Relaxed structures from a DFT study of a free-standing (111) film of 4 cation layers cut from monoclinic (P21/c) HfO2; bare

They can include metastable forms, forms that only their symmetry keeps from distorting, and reference structures, such as a clean host or a free molecule. Many lattices were held, and may come from another functional. Learned potentials proposed many of the starting structures, and made any amorphous part.

A film (16 Hf and 32 O atoms), relaxed in r2SCAN+rVV10:
48
Lattice="7.2621 0 0 -3.1046 6.6914 0 0 0 24.6" pbc="T T F"
O -1.145 6.047 6.979
O 1.753 5.363 7.246
O -0.325 1.211 7.313
O 3.461 2.043 7.506
Hf 1.624 1.053 7.922
Hf 5.184 0.64 7.993
Hf -0.123 4.826 8.17
Hf 3.174 4.074 8.259
O 1.271 3.192 8.586
O 5.225 4.082 8.639
O 0.16 6.607 9.092
O 3.097 5.922 9.236
O 5.468 1.614 9.761
O 1.1 0.948 9.957
O 3.251 3.383 10.191
O -0.14 4.369 10.372
Hf 5.263 3.392 10.695
Hf 1.353 2.901 10.809
Hf 6.502 0.225 10.977
Hf -0.474 6.449 11.08
O -2.362 5.464 11.406
O 1.514 6.472 11.579
O -0.455 2.192 11.831
O 2.393 1.505 12.058
O 1.811 3.899 12.542
O 4.658 3.212 12.769
O -0.416 5.623 13.021
O 3.46 6.632 13.194
Hf 1.572 5.647 13.52
Hf -2.299 5.179 13.623
Hf 2.85 2.503 13.791
Hf 6.201 2.012 13.905
O 4.343 1.035 14.228
O 0.952 2.021 14.409
O 3.102 4.456 14.643
O -1.265 3.79 14.839
O -1.998 6.174 15.364
O 0.938 5.488 15.508
O 6.239 1.322 15.962
O 2.932 2.213 16.014
Hf 1.029 1.331 16.342
Hf 4.326 0.578 16.43
Hf -0.981 4.765 16.607
Hf 2.58 4.351 16.678
O 0.742 3.361 17.094
O 4.528 4.194 17.287
O 2.45 0.042 17.355
O 2.244 6.049 17.621
